Relaxed structures: Fm-3m CaSe(100) on Fm-3m GeTe(100)

5 cells of CaSe(100) on 5 of GeTe(100), with [03-1] along [01-3]; the film is strained by +0.4% and +0.4% in the plane and +0.1% along its normal. The learned potential PET-MAD placed the film on the substrate, for up to three pairs of terminations. DFT then relaxed up to 6 Å on each side of the interface, with the rest of the substrate held and the rest of the film rigid, and the same atoms of each slab alone.

The interface (35 Ca, 40 Ge, 35 Se and 40 Te atoms), relaxed in r2SCAN+rVV10:
150
Lattice="4.2036 8.4071 0 -8.4071 4.2036 0 0 0 56" pbc="T T F"
Te -4.203 4.084 7.084
Te 0.001 4.084 7.084
Te -4.203 8.287 7.084
Te 0.001 8.288 7.084
Te -4.203 12.491 7.084
Ge -2.101 2.268 7.256
Ge -6.304 6.472 7.256
Ge -2.101 6.472 7.256
Ge 2.103 6.472 7.256
Ge -2.101 10.676 7.256
Ge -0.004 0.092 9.919
Ge -4.208 4.295 9.919
Ge -0.004 4.295 9.919
Ge -4.208 8.499 9.919
Ge -0.004 8.499 9.919
Te -2.101 2.001 10.038
Te -6.305 6.205 10.038
Te -2.101 6.205 10.038
Te 2.102 6.205 10.038
Te -2.101 10.408 10.038
Te 0 0 13.061
Ge -2.102 2.102 13.061
Te -4.204 4.204 13.061
Te 0 4.204 13.061
Ge -6.305 6.305 13.061
Ge -2.102 6.305 13.061
Ge 2.102 6.305 13.061
Te -4.204 8.407 13.061
Te 0 8.407 13.061
Ge -2.102 10.509 13.061
Ge 0 0 16.033
Te -2.102 2.102 16.033
Ge -4.204 4.204 16.033
Ge 0 4.204 16.033
Te -6.305 6.305 16.033
Te -2.102 6.305 16.033
Te 2.102 6.305 16.033
Ge -4.204 8.407 16.033
Ge 0 8.407 16.033
Te -2.102 10.509 16.033
Te 0 0 19.006
Ge -2.102 2.102 19.006
Te -4.204 4.204 19.006
Te 0 4.204 19.006
Ge -6.305 6.305 19.006
Ge -2.102 6.305 19.006
Ge 2.102 6.305 19.006
Te -4.204 8.407 19.006
Te 0 8.407 19.006
Ge -2.102 10.509 19.006
Ge 0 0 21.978
Te -2.102 2.102 21.978
Ge -4.204 4.204 21.978
Ge 0 4.204 21.978
Te -6.305 6.305 21.978
Te -2.102 6.305 21.978
Te 2.102 6.305 21.978
Ge -4.204 8.407 21.978
Ge 0 8.407 21.978
Te -2.102 10.509 21.978
Te -0.017 4.142 25.003
Ge -6.313 6.405 24.984
Te -4.211 8.36 25.03
Te -0.01 8.369 24.953
Ge -2.153 2.139 25.12
Te -4.211 4.151 25.098
Ge -2.066 6.431 25.069
Ge 2.056 6.437 25.076
Ge -2.067 10.558 25.109
Te -4.2 12.557 25.066
Ge 0.08 0.165 27.848
Ge 0 4.324 27.779
Ge -4.278 8.598 27.813
Te -2.105 2.054 27.937
Ge -4.171 4.449 27.881
Te -2.061 6.278 27.892
Te 2.055 6.292 27.873
Te -6.305 6.277 27.972
Te -2.137 10.447 27.954
Ge 0.011 8.584 28.184
Se 0.045 8.539 30.948
Se -0.78 2.665 31.249
Ca -3.724 3.122 31.186
Se 2.574 5.165 31.243
Ca -0.396 5.556 31.206
Se -3.341 6.022 31.245
Ca 3.037 8.109 31.195
Ca -2.938 8.984 31.202
Se -6.68 3.519 31.254
Ca -6.263 6.443 31.268
Ca -0.793 2.664 34.147
Se -3.741 3.057 34.13
Ca -6.685 3.506 34.148
Ca 2.572 5.178 34.147
Se -0.373 5.629 34.133
Ca -3.326 6.017 34.148
Se 2.962 8.127 34.131
Ca 0.045 8.548 34.144
Se -2.873 8.962 34.135
Se -6.262 6.445 34.192
Se -0.797 2.661 37.096
Ca -3.739 3.081 37.096
Se -6.682 3.502 37.096
Se 2.566 5.183 37.096
Ca -0.376 5.603 37.096
Se -3.319 6.024 37.096
Ca -6.261 6.444 37.096
Ca 2.986 8.126 37.096
Se 0.044 8.546 37.096
Ca -2.898 8.966 37.096
Ca -0.797 2.661 40.059
Se -3.739 3.081 40.059
Ca -6.682 3.502 40.059
Ca 2.566 5.183 40.059
Se -0.376 5.603 40.059
Ca -3.319 6.024 40.059
Se -6.261 6.444 40.059
Se 2.986 8.126 40.059
Ca 0.044 8.546 40.059
Se -2.898 8.966 40.059
Se -0.797 2.661 43.022
Ca -3.739 3.081 43.022
Se -6.682 3.502 43.022
Se 2.566 5.183 43.022
Ca -0.376 5.603 43.022
Se -3.319 6.024 43.022
Ca -6.261 6.444 43.022
Ca 2.986 8.126 43.022
Se 0.044 8.546 43.022
Ca -2.898 8.966 43.022
Ca -0.793 2.662 45.997
Se -3.738 3.082 45.956
Ca -6.678 3.502 45.997
Ca 2.57 5.184 45.997
Se -0.375 5.604 45.956
Ca -3.315 6.025 45.997
Se -6.26 6.445 45.956
Se 2.988 8.126 45.956
Ca 0.048 8.547 45.997
Se -2.897 8.967 45.956
Ca -3.735 3.082 48.845
Ca -0.372 5.604 48.845
Ca -6.257 6.445 48.845
Ca 2.991 8.126 48.845
Ca -2.894 8.967 48.845
Se -0.793 2.662 48.958
Se -6.678 3.503 48.958
Se 2.57 5.185 48.958
Se -3.315 6.025 48.958
Se 0.048 8.547 48.958

The strained slab of Fm-3m CaSe(100) alone (35 Ca and 35 Se atoms), relaxed in r2SCAN+rVV10:
70
Lattice="4.2036 8.4071 0 -8.4071 4.2036 0 0 0 32" pbc="T T F"
Se -0.797 2.662 7.101
Se -6.682 3.503 7.101
Se 2.565 5.184 7.1
Se -3.319 6.025 7.101
Se 0.043 8.547 7.1
Ca -3.738 3.082 7.214
Ca -0.377 5.605 7.214
Ca -6.262 6.444 7.214
Ca 2.987 8.125 7.214
Ca -2.899 8.967 7.214
Ca -0.798 2.66 10.062
Se -3.742 3.082 10.103
Ca -6.684 3.501 10.063
Ca 2.565 5.183 10.063
Se -0.379 5.604 10.104
Ca -3.32 6.023 10.062
Se -6.264 6.445 10.103
Se 2.984 8.126 10.103
Ca 0.042 8.546 10.062
Se -2.901 8.967 10.103
Se -0.8 2.661 13.038
Ca -3.743 3.082 13.038
Se -6.685 3.502 13.038
Se 2.562 5.183 13.038
Ca -0.38 5.604 13.038
Se -3.322 6.024 13.038
Ca -6.265 6.444 13.038
Ca 2.983 8.126 13.038
Se 0.04 8.546 13.038
Ca -2.902 8.966 13.038
Ca -0.8 2.661 16.001
Se -3.743 3.082 16.001
Ca -6.685 3.502 16.001
Ca 2.562 5.183 16.001
Se -0.38 5.604 16.001
Ca -3.322 6.024 16.001
Se -6.265 6.444 16.001
Se 2.983 8.126 16.001
Ca 0.04 8.546 16.001
Se -2.902 8.966 16.001
Se -0.8 2.661 18.963
Ca -3.743 3.082 18.963
Se -6.685 3.502 18.963
Se 2.562 5.183 18.963
Ca -0.38 5.604 18.963
Se -3.322 6.024 18.963
Ca -6.265 6.444 18.963
Ca 2.983 8.126 18.963
Se 0.04 8.546 18.963
Ca -2.902 8.966 18.963
Ca -0.796 2.662 21.939
Se -3.742 3.082 21.897
Ca -6.681 3.503 21.939
Ca 2.567 5.184 21.939
Se -0.379 5.604 21.897
Ca -3.318 6.025 21.939
Se -6.264 6.445 21.897
Se 2.984 8.126 21.897
Ca 0.044 8.547 21.939
Se -2.901 8.967 21.897
Ca -3.738 3.082 24.787
Ca -0.376 5.604 24.787
Ca -6.261 6.445 24.787
Ca 2.987 8.127 24.787
Ca -2.898 8.967 24.787
Se -0.796 2.663 24.9
Se -6.681 3.503 24.9
Se 2.567 5.185 24.9
Se -3.318 6.026 24.9
Se 0.044 8.548 24.9
